Relaxed crystal structures

HoCuPb (P63/mmc), relaxed in r2SCAN:
{"group": "P6_3/mmc", "cell": {"a": 4.543, "c": 7.425}, "sites": [["Ho", "2a", 0, 0, 0], ["Cu", "2c", "1/3", "2/3", 0.25], ["Pb", "2d", "1/3", "2/3", 0.75]]}

Ho8PdCu8Pb7 (Fmm2), relaxed in r2SCAN:
{"group": "Fmm2", "cell": {"a": 9.065, "b": 14.622, "c": 15.695}, "sites": [["Ho", "8c", 0, 0.1197, 0], ["Ho", "8c", 0, 0.1262, 0.4838], ["Ho", "16e", 0.2273, 0.119, 0.2347], ["Pd", "4a", 0, 0, 0.1573], ["Cu", "4a", 0, 0, 0.3194], ["Cu", "4a", 0, 0, 0.821], ["Cu", "8b", 0.25, 0.25, 0.4055], ["Cu", "8c", 0, 0.2156, 0.6557], ["Cu", "8d", 0.2408, 0, 0.0744], ["Pb", "4a", 0, 0, 0.6536], ["Pb", "8b", 0.25, 0.25, 0.0733], ["Pb", "8c", 0, 0.2384, 0.8217], ["Pb", "8d", 0.2482, 0, 0.9059]]}

CaHo8Cu8Pb7 (Fmm2), relaxed in r2SCAN:
{"group": "Fmm2", "cell": {"a": 9.16, "b": 14.987, "c": 15.812}, "sites": [["Ca", "4a", 0, 0, 0], ["Ho", "8c", 0, 0.1268, 0.3369], ["Ho", "8c", 0, 0.1309, 0.824], ["Ho", "16e", 0.2345, 0.1266, 0.5882], ["Cu", "4a", 0, 0, 0.172], ["Cu", "4a", 0, 0, 0.6684], ["Cu", "8b", 0.25, 0.25, 0.2528], ["Cu", "8c", 0, 0.2049, 0.9987], ["Cu", "8d", 0.2418, 0, 0.4168], ["Pb", "4a", 0, 0, 0.5018], ["Pb", "8b", 0.25, 0.25, 0.4218], ["Pb", "8c", 0, 0.2412, 0.164], ["Pb", "8d", 0.2499, 0, 0.2521]]}

BaHo8Cu8Pb7 (Fmm2), no spin, relaxed in r2SCAN:
{"group": "Fmm2", "cell": {"a": 9.494, "b": 14.259, "c": 16.106}, "sites": [["Ba", "4a", 0, 0, 0.0097], ["Ho", "8c", 0, 0.1241, 0.3378], ["Ho", "8c", 0, 0.1344, 0.8195], ["Ho", "16e", 0.2164, 0.1283, 0.5926], ["Cu", "4a", 0, 0, 0.1872], ["Cu", "4a", 0, 0, 0.6705], ["Cu", "8b", 0.25, 0.25, 0.2507], ["Cu", "8c", 0, 0.27, 0.9977], ["Cu", "8d", 0.2422, 0, 0.4177], ["Pb", "4a", 0, 0, 0.5002], ["Pb", "8b", 0.25, 0.25, 0.4207], ["Pb", "8c", 0, 0.2219, 0.1616], ["Pb", "8d", 0.2547, 0, 0.2545]]}

Ho8Cu8AuPb7 (Fmm2), relaxed in r2SCAN:
{"group": "Fmm2", "cell": {"a": 9.081, "b": 14.621, "c": 15.727}, "sites": [["Ho", "8c", 0, 0.1206, 0], ["Ho", "8c", 0, 0.1256, 0.488], ["Ho", "16e", 0.2345, 0.1197, 0.2396], ["Cu", "4a", 0, 0, 0.3224], ["Cu", "4a", 0, 0, 0.8246], ["Cu", "8b", 0.25, 0.25, 0.4089], ["Cu", "8c", 0, 0.2187, 0.6589], ["Cu", "8d", 0.2423, 0, 0.0773], ["Au", "4a", 0, 0, 0.1594], ["Pb", "4a", 0, 0, 0.6569], ["Pb", "8b", 0.25, 0.25, 0.0767], ["Pb", "8c", 0, 0.243, 0.8247], ["Pb", "8d", 0.2491, 0, 0.9093]]}

Ho8CoCu8Pb7 (Fmm2), relaxed in r2SCAN:
{"group": "Fmm2", "cell": {"a": 9.025, "b": 14.649, "c": 15.617}, "sites": [["Ho", "8c", 0, 0.1193, 0], ["Ho", "8c", 0, 0.1272, 0.4792], ["Ho", "16e", 0.2208, 0.1184, 0.2299], ["Co", "4a", 0, 0, 0.1545], ["Cu", "4a", 0, 0, 0.3118], ["Cu", "4a", 0, 0, 0.8168], ["Cu", "8b", 0.25, 0.25, 0.4015], ["Cu", "8c", 0, 0.2187, 0.652], ["Cu", "8d", 0.2294, 0, 0.075], ["Pb", "4a", 0, 0, 0.6487], ["Pb", "8b", 0.25, 0.25, 0.0693], ["Pb", "8c", 0, 0.2339, 0.8186], ["Pb", "8d", 0.2484, 0, 0.9035]]}

Ho8Cu9Pb7 (Fmm2), no spin, relaxed in r2SCAN:
{"group": "Fmm2", "cell": {"a": 9.047, "b": 14.616, "c": 15.65}, "sites": [["Ho", "8c", 0, 0.1201, 0], ["Ho", "8c", 0, 0.1264, 0.4864], ["Ho", "16e", 0.2327, 0.1188, 0.2383], ["Cu", "4a", 0, 0, 0.1591], ["Cu", "4a", 0, 0, 0.3147], ["Cu", "4a", 0, 0, 0.8234], ["Cu", "8b", 0.25, 0.25, 0.4079], ["Cu", "8c", 0, 0.2169, 0.6579], ["Cu", "8d", 0.2302, 0, 0.0806], ["Pb", "4a", 0, 0, 0.6544], ["Pb", "8b", 0.25, 0.25, 0.076], ["Pb", "8c", 0, 0.2426, 0.8234], ["Pb", "8d", 0.2502, 0, 0.9093]]}

Ho8CoCu8Pb7 (Fmm2), relaxed in PBEsol:
{"group": "Fmm2", "cell": {"a": 9.02, "b": 14.253, "c": 15.538}, "sites": [["Ho", "8c", 0, 0.1172, 0], ["Ho", "8c", 0, 0.1274, 0.474], ["Ho", "16e", 0.2146, 0.119, 0.223], ["Co", "4a", 0, 0, 0.1508], ["Cu", "4a", 0, 0, 0.3082], ["Cu", "4a", 0, 0, 0.8131], ["Cu", "8b", 0.25, 0.25, 0.395], ["Cu", "8c", 0, 0.219, 0.6467], ["Cu", "8d", 0.234, 0, 0.0697], ["Pb", "4a", 0, 0, 0.6453], ["Pb", "8b", 0.25, 0.25, 0.0628], ["Pb", "8c", 0, 0.2252, 0.8144], ["Pb", "8d", 0.2477, 0, 0.8978]]}

Ho8IrCu8Pb7 (Fmm2), no spin, relaxed in r2SCAN:
{"group": "Fmm2", "cell": {"a": 9.056, "b": 14.658, "c": 15.658}, "sites": [["Ho", "8c", 0, 0.1181, 0], ["Ho", "8c", 0, 0.1269, 0.4768], ["Ho", "16e", 0.2186, 0.1188, 0.2261], ["Cu", "4a", 0, 0, 0.3144], ["Cu", "4a", 0, 0, 0.8154], ["Cu", "8b", 0.25, 0.25, 0.3986], ["Cu", "8c", 0, 0.2169, 0.6495], ["Cu", "8d", 0.2425, 0, 0.0682], ["Ir", "4a", 0, 0, 0.1514], ["Pb", "4a", 0, 0, 0.6484], ["Pb", "8b", 0.25, 0.25, 0.0661], ["Pb", "8c", 0, 0.2323, 0.8164], ["Pb", "8d", 0.2476, 0, 0.8995]]}

Ho8Cu8CdPb7 (Fmm2), no spin, relaxed in r2SCAN:
{"group": "Fmm2", "cell": {"a": 9.11, "b": 14.641, "c": 15.779}, "sites": [["Ho", "8c", 0, 0.1236, 0], ["Ho", "8c", 0, 0.125, 0.4976], ["Ho", "16e", 0.2468, 0.1217, 0.2498], ["Cu", "4a", 0, 0, 0.3281], ["Cu", "4a", 0, 0, 0.8327], ["Cu", "8b", 0.25, 0.25, 0.4164], ["Cu", "8c", 0, 0.2287, 0.6657], ["Cu", "8d", 0.242, 0, 0.0852], ["Cd", "4a", 0, 0, 0.1658], ["Pb", "4a", 0, 0, 0.6642], ["Pb", "8b", 0.25, 0.25, 0.0841], ["Pb", "8c", 0, 0.2508, 0.8314], ["Pb", "8d", 0.2511, 0, 0.9172]]}

Ho8Cu8HgPb7 (Fmm2), relaxed in r2SCAN:
{"group": "Fmm2", "cell": {"a": 9.093, "b": 14.675, "c": 15.753}, "sites": [["Ho", "8c", 0, 0.123, 0], ["Ho", "8c", 0, 0.1249, 0.4947], ["Ho", "16e", 0.2427, 0.1215, 0.2465], ["Cu", "4a", 0, 0, 0.3273], ["Cu", "4a", 0, 0, 0.8302], ["Cu", "8b", 0.25, 0.25, 0.4141], ["Cu", "8c", 0, 0.2262, 0.6636], ["Cu", "8d", 0.2441, 0, 0.0821], ["Hg", "4a", 0, 0, 0.1635], ["Pb", "4a", 0, 0, 0.6624], ["Pb", "8b", 0.25, 0.25, 0.0817], ["Pb", "8c", 0, 0.248, 0.8294], ["Pb", "8d", 0.2499, 0, 0.4145]]}

Ho8NiCu8Pb7 (Fmm2), relaxed in r2SCAN:
{"group": "Fmm2", "cell": {"a": 9.038, "b": 14.619, "c": 15.604}, "sites": [["Ho", "8c", 0, 0.118, 0], ["Ho", "8c", 0, 0.1269, 0.479], ["Ho", "16e", 0.2227, 0.1178, 0.2293], ["Ni", "4a", 0, 0, 0.1542], ["Cu", "4a", 0, 0, 0.3102], ["Cu", "4a", 0, 0, 0.8171], ["Cu", "8b", 0.25, 0.25, 0.4008], ["Cu", "8c", 0, 0.2174, 0.6517], ["Cu", "8d", 0.2312, 0, 0.0743], ["Pb", "4a", 0, 0, 0.6487], ["Pb", "8b", 0.25, 0.25, 0.0689], ["Pb", "8c", 0, 0.2356, 0.818], ["Pb", "8d", 0.2491, 0, 0.9027]]}

SrHo8Cu8Pb7 (Fmm2), relaxed in r2SCAN:
{"group": "Fmm2", "cell": {"a": 9.449, "b": 14.334, "c": 16.027}, "sites": [["Sr", "4a", 0, 0, 0], ["Ho", "8c", 0, 0.1243, 0.3266], ["Ho", "8c", 0, 0.1329, 0.811], ["Ho", "16e", 0.2184, 0.1283, 0.5804], ["Cu", "4a", 0, 0, 0.1752], ["Cu", "4a", 0, 0, 0.659], ["Cu", "8b", 0.25, 0.25, 0.2395], ["Cu", "8c", 0, 0.2348, 0.4868], ["Cu", "8d", 0.2467, 0, 0.408], ["Pb", "4a", 0, 0, 0.4888], ["Pb", "8b", 0.25, 0.25, 0.4092], ["Pb", "8c", 0, 0.2229, 0.1512], ["Pb", "8d", 0.2455, 0, 0.7432]]}

Ho8PtCu8Pb7 (Fmm2), relaxed in r2SCAN:
{"group": "Fmm2", "cell": {"a": 9.068, "b": 14.631, "c": 15.679}, "sites": [["Ho", "8c", 0, 0.1187, 0], ["Ho", "8c", 0, 0.1261, 0.4811], ["Ho", "16e", 0.2246, 0.1186, 0.2311], ["Pt", "4a", 0, 0, 0.1547], ["Cu", "4a", 0, 0, 0.3178], ["Cu", "4a", 0, 0, 0.8186], ["Cu", "8b", 0.25, 0.25, 0.4025], ["Cu", "8c", 0, 0.217, 0.6532], ["Cu", "8d", 0.2423, 0, 0.0715], ["Pb", "4a", 0, 0, 0.6513], ["Pb", "8b", 0.25, 0.25, 0.0702], ["Pb", "8c", 0, 0.2366, 0.8195], ["Pb", "8d", 0.248, 0, 0.9031]]}

Ho8NiCu8Pb7 (Cm), no spin, relaxed in r2SCAN:
{"group": "Cm", "cell": {"a": 14.677, "b": 8.997, "c": 10.694, "beta": 133.2}, "sites": [["Ho", "2a", 0, 0, 0], ["Ho", "2a", 0.2324, 0, 0.9443], ["Ho", "2a", 0.4796, 0, 0.972], ["Ho", "2a", 0.7465, 0, 0.9894], ["Ho", "4b", 0.0158, 0.2186, 0.5124], ["Ho", "4b", 0.246, 0.2308, 0.4971], ["Ni", "2a", 0.2068, 0, 0.656], ["Cu", "2a", 0.065, 0, 0.3394], ["Cu", "2a", 0.4947, 0, 0.6531], ["Cu", "2a", 0.5801, 0, 0.3245], ["Cu", "2a", 0.9547, 0, 0.6547], ["Cu", "4b", 0.2506, 0.2474, 0.1605], ["Cu", "4b", 0.3048, 0.2379, 0.8154], ["Pb", "2a", 0.2876, 0, 0.3223], ["Pb", "2a", 0.6925, 0, 0.6535], ["Pb", "2a", 0.7665, 0, 0.3149], ["Pb", "4b", 0.0296, 0.2528, 0.8295], ["Pb", "4b", 0.4428, 0.2465, 0.1595]]}
